Relaxed structures from a DFT study of these cases:
- bulk wurtzite Al0.67Sc0.33N; ordered alloy with zigzag chains of the rarer cation, stress-free
- bulk bcc Mo; stress-free
- a shorted capacitor of wurtzite Al0.67Sc0.33N (0001) between Mo(110) electrodes; 8 cation planes thick, ordered alloy with zigzag chains of the rarer cation, bcc Mo strained to fit the film, abrupt single-domain model

They can include metastable forms, forms that only their symmetry keeps from distorting, and reference structures, such as a clean host or a free molecule. Many lattices were held, and may come from another functional. Learned potentials proposed many of the starting structures, and made any amorphous part.

A periodic stack of film and electrode (48 Al, 60 Mo, 81 N and 24 Sc atoms), relaxed in r2SCAN+rVV10 with its third lattice vector free:
213
Lattice="5.6364 0 0 -2.8182 14.7152 0 1.935 3.7397 32.0911" pbc="T T T"
Al -0.038 6.542 0.001
N 2.891 1.806 1.792
N 0.033 3.104 1.813
N 2.893 7.965 1.846
N 3.012 11.638 1.801
N 0.166 12.861 1.782
N 0.082 6.633 1.864
N 2.622 4.868 2.043
N -0.117 9.772 2.023
N 2.654 14.732 2.028
Sc 1.99 9.807 2.305
Sc -0.868 14.673 2.276
Sc 4.705 4.891 2.399
Al -0.95 8.098 2.442
Al 1.916 13.027 2.442
Al 4.648 1.672 2.471
Al 1.818 3.201 2.46
Al 1.847 6.551 2.487
Al -0.882 11.46 2.457
N 4.582 1.77 4.33
N 1.753 3.079 4.324
N -1.023 8.002 4.319
N -0.993 11.568 4.32
N 1.818 12.912 4.308
N 1.787 6.657 4.353
N -0.78 14.683 4.439
N 4.82 4.881 4.525
N 2.055 9.793 4.465
Sc -0.033 9.777 4.835
Sc 2.774 14.704 4.831
Al 2.808 1.642 4.939
Sc 2.727 4.866 4.878
Al 2.838 8.109 4.934
Al 2.856 11.465 4.928
Al 0.034 13.023 4.926
Al -0.013 3.202 4.96
Al 0.004 6.561 4.951
N 2.889 1.748 6.817
N 0.074 3.103 6.828
N 0.081 6.66 6.822
N 2.903 8.008 6.814
N 2.916 11.571 6.801
N 0.097 12.925 6.8
N 2.659 4.876 7.001
N -0.133 9.785 6.985
N 2.683 14.7 6.979
Al 4.675 1.653 7.433
Al 1.853 3.2 7.444
Sc 4.746 4.885 7.366
Al 1.86 6.562 7.437
Al 4.685 8.107 7.428
Sc 1.953 9.791 7.359
Al -0.939 11.471 7.411
Al 1.877 13.019 7.417
Sc -0.879 14.687 7.385
N 4.604 1.759 9.311
N 1.785 3.109 9.317
N 1.786 6.656 9.315
N 4.607 8.001 9.303
N -1.021 11.575 9.283
N 1.796 12.919 9.292
N 4.828 4.882 9.497
N 2.027 9.789 9.497
N -0.8 14.696 9.528
Sc -0.073 9.787 9.835
Al 2.828 1.674 9.939
Al 5.642 3.208 9.936
Sc 2.75 4.883 9.891
Al 0.004 6.557 9.937
Al 2.831 8.1 9.925
Al 2.841 11.478 9.911
Al 0.02 13.003 9.924
Sc 2.74 14.696 9.875
N 2.91 1.785 11.81
N 5.725 3.116 11.811
N 0.078 6.651 11.815
N 2.905 7.999 11.797
N 2.922 11.58 11.778
N 0.102 12.894 11.793
N 2.681 4.888 12.046
N -0.158 9.784 11.964
N 2.666 14.7 12.017
Sc 1.939 9.796 12.294
Sc -0.852 14.694 12.306
Al 4.682 1.68 12.44
Sc 4.77 4.878 12.416
Al 1.857 6.577 12.438
Al 4.68 8.11 12.425
Al -0.951 11.463 12.421
Al 1.872 12.995 12.422
Al 1.857 3.203 12.46
N 4.609 1.777 14.311
N 1.767 3.103 14.338
N 1.77 6.697 14.309
N 4.608 8.024 14.303
N -1.025 11.567 14.301
N 1.801 12.875 14.292
N 2.015 9.793 14.398
N -0.761 14.704 14.414
N 4.845 4.876 14.593
Sc 2.778 14.678 14.746
Sc 2.715 4.91 14.843
Sc -0.038 9.806 14.847
Al 2.819 8.152 14.897
Al 2.829 11.423 14.919
Al 0.019 13.034 14.892
Al 0.013 16.373 14.923
Al 5.644 3.171 15.015
Al 0.002 6.588 14.953
N 5.687 6.712 16.831
N 2.891 8.089 16.761
N 2.887 11.473 16.813
N 0.085 12.963 16.757
N 2.688 14.614 16.823
N 0.078 16.489 16.793
N 5.711 3.025 16.937
N 2.595 4.985 16.952
N -0.154 9.848 17.014
Sc 4.71 4.887 17.314
Al 1.873 12.985 17.315
Al 1.908 3.251 17.44
Al 1.833 6.68 17.417
Al 4.653 8.167 17.389
Al 4.68 11.551 17.381
Sc -0.938 14.731 17.412
Al 1.842 16.201 17.423
Sc 1.875 9.747 17.57
N 1.659 7.638 19.179
N 4.576 12.325 19.221
N 1.796 12.635 19.183
N 1.371 15.646 19.24
N 2.284 3.344 19.309
N 4.466 7.974 19.282
N 4.136 15.467 19.324
N 5.072 4.889 19.367
N 1.705 10.145 19.769
Mo 0.205 8.907 20.394
Mo 3.189 11.447 20.395
Mo 0.386 11.56 20.403
Mo 6.492 4.039 20.535
Mo 3.035 8.768 20.451
Mo 1.553 14.003 20.528
Mo -0.101 16.399 20.525
Mo 4.615 6.403 20.637
Mo 4.462 13.948 20.562
Mo 2.72 16.321 20.605
Mo 3.649 4.074 20.722
Mo 1.827 6.443 20.72
Mo 4.592 10.168 22.686
Mo 2.644 12.62 22.691
Mo 4.584 2.844 22.837
Mo 0.863 7.725 22.759
Mo 3.694 7.743 22.823
Mo 1.771 10.167 22.788
Mo -0.162 12.63 22.757
Mo 0.756 15.096 22.819
Mo 3.588 15.099 22.779
Mo 1.754 2.839 22.862
Mo 2.731 5.269 22.896
Mo 5.555 5.283 22.882
Mo 0.809 11.408 24.944
Mo 2.716 8.97 24.992
Mo 5.549 8.982 25.02
Mo 3.626 11.417 24.957
Mo 4.514 13.848 25.007
Mo 1.727 13.868 24.984
Mo -0.167 16.318 25.013
Mo 3.668 4.064 25.051
Mo 6.467 4.056 25.088
Mo 1.805 6.517 25.092
Mo 4.63 6.532 25.069
Mo 2.67 16.305 25.054
Mo 4.651 10.185 27.206
Mo -0.172 12.64 27.153
Mo 2.644 12.621 27.199
Mo 0.725 15.09 27.183
Mo 2.759 5.289 27.319
Mo 5.548 5.281 27.302
Mo 0.914 7.733 27.297
Mo 3.729 7.767 27.309
Mo 1.837 10.203 27.257
Mo 3.559 15.074 27.285
Mo -1.085 17.534 27.252
Mo 1.705 17.511 27.265
Mo 1.359 14.067 29.301
Mo 6.378 4.156 29.372
Mo 5.814 8.938 29.411
Mo 3.785 11.346 29.376
Mo 2.65 16.301 29.444
Mo 3.613 3.841 29.524
Mo 2.003 6.411 29.479
Mo 4.649 6.562 29.514
Mo 2.715 9.035 29.507
Mo 0.824 11.589 29.503
Mo 4.183 13.63 29.58
Mo -0.361 16.31 29.574
N 6.351 5.602 31.18
N 1.012 15.365 31.157
N 3.488 6.752 31.338
N 3.821 16.654 31.33
N 3.643 10.391 31.363
N 1.039 8.669 31.637
N 0.914 11.729 31.558
N 4.056 13.559 31.793
N 1.106 18.418 31.815
Sc 1.952 13.499 31.936
Sc 7.491 3.802 31.955
Al 4.645 5.388 32.032
Sc 4.577 8.589 31.973
Al 2.001 16.789 32.024
Al 1.771 6.995 32.068
Al 4.765 11.826 32.059
Al 4.855 15.216 32.052

A periodic stack of film and electrode (48 Al, 60 Mo, 81 N and 24 Sc atoms), relaxed in r2SCAN+rVV10 with its third lattice vector free:
213
Lattice="5.6364 0 0 -2.8182 14.7152 0 -0.9466 -7.3683 32.3182" pbc="T T T"
Al 2.649 1.61 0.056
Al -0.141 3.255 0.068
Al 2.729 8.109 0.19
N 0.087 6.74 1.825
N 2.934 11.638 1.816
N 0.091 12.826 1.8
N 2.807 1.766 1.895
N 0 3.073 1.912
N -0.237 9.769 1.937
N 5.377 -0.007 1.96
N 2.554 4.861 1.981
N 2.87 7.96 1.996
Sc 1.849 -0.092 2.218
Sc -0.963 4.929 2.234
Sc 1.852 9.831 2.222
Al -0.964 11.427 2.425
Al 1.838 13.024 2.411
Al 4.593 1.636 2.463
Al 1.776 3.204 2.476
Al 1.804 6.526 2.491
Al -0.969 8.131 2.466
N 4.546 1.736 4.341
N 1.73 3.094 4.349
N -1.047 8.008 4.348
N -1.053 11.546 4.308
N 1.759 12.904 4.296
N 1.745 6.626 4.365
N 1.963 -0.053 4.484
N -0.86 4.882 4.514
N 1.975 9.787 4.508
Sc -0.108 -0.034 4.812
Sc 2.711 4.857 4.845
Sc -0.091 9.781 4.835
Al 2.76 1.626 4.89
Al -0.058 3.202 4.896
Al -0.039 6.542 4.926
Al 2.787 8.106 4.877
Al 2.798 11.456 4.884
Al -0.024 13.001 4.882
N 2.846 1.735 6.784
N 0.029 3.09 6.79
N 0.037 6.646 6.81
N 2.86 7.997 6.78
N 2.877 11.566 6.777
N 0.057 12.893 6.772
N -0.189 -0.034 6.996
N 2.624 4.863 7.028
N -0.18 9.776 7.021
Sc 1.902 -0.048 7.267
Sc -0.919 4.866 7.289
Sc 1.917 9.783 7.265
Al 4.626 1.644 7.364
Al 1.806 3.174 7.375
Al 1.819 6.558 7.373
Al -1.003 8.092 7.373
Al -0.988 11.464 7.374
Al 1.826 12.997 7.369
N 4.564 -1.818 9.255
N 4.551 1.743 9.251
N 1.731 3.074 9.264
N 1.736 6.657 9.261
N -1.084 7.992 9.258
N -1.07 11.565 9.262
N 1.978 -0.041 9.452
N -0.851 4.864 9.486
N 1.983 9.782 9.466
Sc -0.109 -0.032 9.73
Sc 2.686 4.865 9.726
Sc -0.112 9.773 9.718
Al 2.791 -1.711 9.848
Al 2.78 1.636 9.844
Al -0.044 3.173 9.847
Al -0.043 6.554 9.839
Al 2.779 8.094 9.841
Al -2.847 11.464 9.844
N 2.872 -1.807 11.734
N 2.859 1.734 11.729
N 0.032 3.068 11.731
N 0.026 6.657 11.72
N 2.848 7.994 11.725
N -2.768 11.569 11.73
N -0.181 -0.03 11.929
N 2.602 4.868 11.947
N -0.19 9.77 11.936
Sc 1.896 -0.036 12.239
Sc -0.925 4.862 12.175
Sc 1.904 9.784 12.193
Al 4.65 -1.703 12.32
Al -1.006 1.634 12.329
Al 1.807 3.166 12.31
Al 1.794 6.563 12.308
Al -1.014 8.089 12.308
Al -0.987 11.462 12.302
N 1.768 -3.153 14.18
N 4.583 -1.801 14.207
N -1.089 1.732 14.221
N 1.728 3.052 14.192
N 1.695 6.678 14.195
N -1.111 7.98 14.195
N -0.847 4.854 14.365
N 1.989 9.791 14.411
N 1.978 -0.037 14.463
Sc 2.68 4.868 14.587
Sc -0.114 9.76 14.631
Sc -0.111 -0.028 14.739
Al 0 -3.245 14.771
Al 2.803 -1.726 14.796
Al 2.78 1.652 14.833
Al -0.043 3.185 14.779
Al -0.08 6.538 14.783
Al 2.757 8.089 14.784
N 0.124 -3.141 16.653
N 2.911 -1.859 16.67
N 2.867 1.784 16.747
N 0.03 3.078 16.667
N 2.538 4.871 16.697
N -0.048 6.642 16.686
N 2.811 7.972 16.696
N -0.176 9.74 16.802
N -0.206 -0.033 16.963
Sc 1.904 9.804 17.115
Sc 1.931 -0.066 17.227
Sc -1.022 4.84 17.179
Al 1.744 6.493 17.209
Al 1.903 -3.318 17.276
Al 4.688 -1.744 17.282
Al -0.982 1.658 17.317
Al 1.797 3.247 17.267
Al -1.043 8.131 17.272
Mo -0.492 -0.076 19.564
Mo 0.35 9.78 19.728
Mo 3.229 2.339 19.772
Mo 0.421 2.466 19.815
Mo 1.451 4.879 19.773
Mo -0.43 7.205 19.813
Mo 2.393 7.36 19.798
Mo 4.116 -2.483 19.883
Mo 1.3 -2.442 19.886
Mo -2.384 9.805 19.912
Mo 2.302 -0.069 20.006
Mo -1.442 4.806 19.979
Mo -0.537 -3.733 22.001
Mo 2.303 -3.716 22.031
Mo 0.38 -1.268 22.038
Mo 3.247 -1.269 22.044
Mo -1.436 1.187 22.008
Mo 1.321 1.173 21.997
Mo -0.501 3.617 22.002
Mo 2.287 3.608 22.012
Mo -2.384 6.095 22.008
Mo 0.476 6.081 21.992
Mo -1.432 8.544 21.986
Mo 1.352 8.544 21.968
Mo 0.42 -4.943 24.207
Mo 3.261 -4.938 24.2
Mo -0.518 -0.063 24.242
Mo 3.224 2.404 24.223
Mo 1.362 4.842 24.215
Mo -1.471 4.869 24.207
Mo -0.52 7.308 24.203
Mo 2.312 7.321 24.225
Mo 1.372 -2.512 24.268
Mo 4.174 -2.505 24.283
Mo 2.299 -0.05 24.278
Mo 0.431 2.4 24.279
Mo 2.339 -3.718 26.449
Mo 0.4 -1.299 26.419
Mo -1.474 1.167 26.443
Mo -0.576 3.651 26.438
Mo 0.417 6.086 26.377
Mo -1.373 8.633 26.399
Mo 1.363 8.562 26.369
Mo -0.487 -3.774 26.543
Mo 1.313 1.118 26.548
Mo 2.345 3.672 26.511
Mo -2.475 6.115 26.478
Mo 3.26 -1.234 26.575
N -0.116 4.896 28.129
N 1.608 -5.792 28.521
N -2.387 6.227 28.55
Mo 1.429 -2.241 28.607
Mo -0.488 6.963 28.583
Mo -3.18 8.175 28.586
Mo -0.478 -0.091 28.708
N 1.416 1.037 28.687
Mo -2.418 2.056 28.67
Mo 0.373 2.855 28.672
N 2.173 3.825 28.691
Mo -1.395 -2.947 28.765
N 3.324 -1.128 28.776
Mo -1.675 4.486 29.431
Mo 1.202 5.393 29.643
Mo 0.626 -4.4 29.698
Mo 3.28 -5.392 29.754
N 2.542 -3.493 29.791
N -0.803 1.722 29.767
N 1.122 7.376 29.889
Mo 2.231 -0.103 30.034
N -1.979 4.222 31.435
N 0.815 -0.617 31.562
N -2.217 0.449 31.634
N 0.834 5.406 31.626
N 3.448 -5.475 31.727
N 0.624 -4.343 31.686
Sc -0.982 2.3 31.898
Sc 1.742 7.36 32.04
Sc 1.785 -2.528 32.085
N -1.836 7.274 32.135
N -1.828 -2.457 32.244
N 1.042 2.39 32.233
Al -0.982 -0.832 32.27
Al 1.899 4.016 32.291
Al -0.962 5.624 32.254

A periodic stack of film and electrode (48 Al, 60 Mo, 72 N and 24 Sc atoms), relaxed in r2SCAN+rVV10 with its third lattice vector free:
204
Lattice="5.6364 0 0 -2.8182 14.7152 0 -2.0664 -0.3395 31.4208" pbc="T T T"
Al -0.1 6.535 0.014
N 2.834 1.805 1.802
N -0.023 3.101 1.822
N 2.963 11.638 1.811
N 0.117 12.853 1.794
N 0.02 6.627 1.882
N 2.832 7.963 1.863
N 5.418 0.014 2.047
N -0.171 9.765 2.048
N 2.562 4.866 2.067
Sc 1.937 9.808 2.299
Sc -0.92 14.666 2.264
Sc -0.992 4.885 2.394
Al -1.011 8.093 2.449
Al 1.864 13.022 2.447
Al 4.591 1.67 2.471
Al 1.758 3.197 2.465
Al 1.785 6.549 2.495
Al -0.934 11.456 2.464
N 4.523 1.77 4.333
N 1.692 3.077 4.331
N -1.084 7.998 4.33
N -1.049 11.564 4.328
N 1.765 12.905 4.316
N 1.725 6.656 4.366
N 1.984 -0.039 4.455
N -0.878 4.878 4.539
N 1.999 9.792 4.479
Sc -0.102 -0.014 4.81
Sc -0.089 9.773 4.823
Al 2.75 1.64 4.932
Sc 2.666 4.863 4.869
Al 2.778 8.11 4.935
Al 2.804 11.462 4.93
Al -0.018 13.015 4.924
Al -0.073 3.199 4.958
Al -0.059 6.557 4.953
N 2.833 1.748 6.81
N 0.016 3.098 6.829
N 0.019 6.656 6.828
N 2.844 8.008 6.817
N 2.865 11.568 6.808
N 0.045 12.911 6.802
N -0.197 -0.021 6.973
N 2.6 4.872 7.017
N -0.189 9.781 6.992
Sc 1.884 -0.036 7.341
Sc 1.894 9.793 7.345
Al 4.616 1.645 7.417
Al 1.795 3.189 7.435
Sc -0.947 4.879 7.351
Al 1.8 6.563 7.424
Al -1.012 8.109 7.42
Al -0.992 11.464 7.412
Al 1.822 13.015 7.408
N 4.544 1.747 9.296
N 1.725 3.09 9.312
N 1.724 6.661 9.303
N -1.092 8.006 9.299
N -1.074 11.567 9.295
N 1.742 12.914 9.289
N 1.966 -0.03 9.482
N -0.866 4.875 9.507
N 1.967 9.791 9.501
Sc -0.117 -0.023 9.833
Sc 2.678 4.877 9.837
Sc -0.124 9.782 9.829
Al 2.771 1.646 9.915
Al -0.056 3.188 9.914
Al -0.055 6.562 9.909
Al 2.768 8.102 9.909
Al -2.854 11.475 9.905
Al -0.035 13.012 9.907
N 2.849 1.742 11.794
N 0.022 3.084 11.791
N 0.018 6.661 11.782
N 2.839 7.999 11.786
N -2.777 11.579 11.784
N 0.045 12.917 11.786
N -0.19 -0.022 11.978
N 2.598 4.877 12.004
N -0.202 9.777 11.99
Sc 1.888 -0.029 12.347
Sc -0.932 4.872 12.304
Sc 1.899 9.792 12.301
Al -1.012 1.644 12.416
Al 1.798 3.178 12.403
Al 1.786 6.57 12.405
Al -1.024 8.092 12.4
Al -0.997 11.474 12.387
Al 1.822 13.02 12.404
N -1.088 1.739 14.297
N 1.723 3.069 14.276
N 1.69 6.683 14.283
N -1.116 7.987 14.277
N -1.063 11.574 14.256
N 1.753 12.927 14.281
N 1.969 -0.025 14.518
N -0.853 4.864 14.452
N 1.981 9.797 14.459
Sc 2.674 4.879 14.736
Sc -0.12 9.772 14.75
Sc -0.116 -0.021 14.872
Al 2.777 1.661 14.926
Al -0.048 3.192 14.894
Al -0.084 6.55 14.905
Al 2.751 8.102 14.892
Al -2.835 11.477 14.865
Al -0.027 13 14.898
N -2.721 11.577 16.735
N 2.87 1.788 16.823
N 0.027 3.086 16.772
N 2.535 4.885 16.824
N -0.051 6.657 16.8
N 2.807 7.993 16.789
N 0.076 12.874 16.764
N -0.185 9.759 16.878
N -0.197 -0.025 17.053
Sc -1.02 4.849 17.336
Sc 1.893 9.817 17.271
Sc 1.934 -0.049 17.365
Al -0.985 1.664 17.447
Al 1.801 3.242 17.396
Al 1.742 6.52 17.355
Al -1.048 8.153 17.4
Al -0.941 11.41 17.389
Al 1.857 12.983 17.403
Mo -0.425 -0.067 19.704
Mo 3.325 2.38 19.948
Mo 0.497 2.49 19.942
Mo 1.554 4.884 19.887
Mo 2.464 7.368 19.934
Mo 0.437 9.812 19.895
Mo -0.335 7.219 19.952
Mo -2.296 9.812 20.024
Mo 1.394 12.234 20.011
Mo -1.428 12.277 20.021
Mo 2.376 -0.051 20.123
Mo -1.335 4.839 20.119
Mo -1.345 1.206 22.132
Mo 1.427 1.185 22.128
Mo 2.398 3.633 22.145
Mo 0.567 6.097 22.134
Mo -1.336 8.552 22.121
Mo 1.453 8.555 22.122
Mo -3.273 10.986 22.136
Mo -0.44 11.005 22.149
Mo -0.374 3.635 22.154
Mo -2.286 6.105 22.151
Mo -2.353 13.467 22.171
Mo 0.524 13.468 22.165
Mo -2.316 9.781 24.348
Mo -0.416 -0.019 24.374
Mo 2.388 -0.022 24.389
Mo 0.533 2.426 24.389
Mo 3.36 2.419 24.379
Mo -1.331 4.879 24.395
Mo 1.503 4.882 24.378
Mo -0.42 7.317 24.359
Mo 2.4 7.331 24.354
Mo 0.492 9.773 24.361
Mo -1.387 12.229 24.378
Mo 1.405 12.233 24.374
Mo 1.42 8.552 26.531
Mo -3.328 11.022 26.54
Mo -1.318 1.194 26.64
Mo 1.484 1.198 26.62
Mo 2.475 3.637 26.64
Mo -0.344 3.67 26.638
Mo -2.227 6.106 26.625
Mo 0.592 6.103 26.587
Mo -1.401 8.548 26.559
Mo -0.497 10.993 26.641
Mo -2.355 13.434 26.604
Mo 0.481 13.454 26.585
Mo 2.319 0.071 28.7
Mo -0.296 7.263 28.722
Mo -2.663 9.981 28.652
Mo -0.436 -0.207 28.827
Mo -2.072 2.333 28.813
Mo 1.73 4.829 28.75
Mo -1.408 12.223 28.782
Mo 0.577 2.46 28.857
Mo -1.338 4.945 28.859
Mo -3.222 7.505 28.853
Mo 0.163 9.574 28.931
Mo 1.223 12.218 28.908
N 2.294 1.512 30.523
N -3.033 11.285 30.497
N -0.573 2.663 30.68
N -0.421 6.308 30.718
N -0.229 12.577 30.675
N -3.148 7.644 30.915
N 2.612 4.582 30.992
N 0.005 9.481 31.148
N -2.951 14.328 31.176
Sc 3.44 -0.279 31.283
Sc 0.512 4.503 31.308
Sc -2.102 9.41 31.274
Al 0.587 1.298 31.367
Al -2.291 2.907 31.403
Al 0.705 7.741 31.399
Al 0.806 11.141 31.388
Al -2.047 12.706 31.363
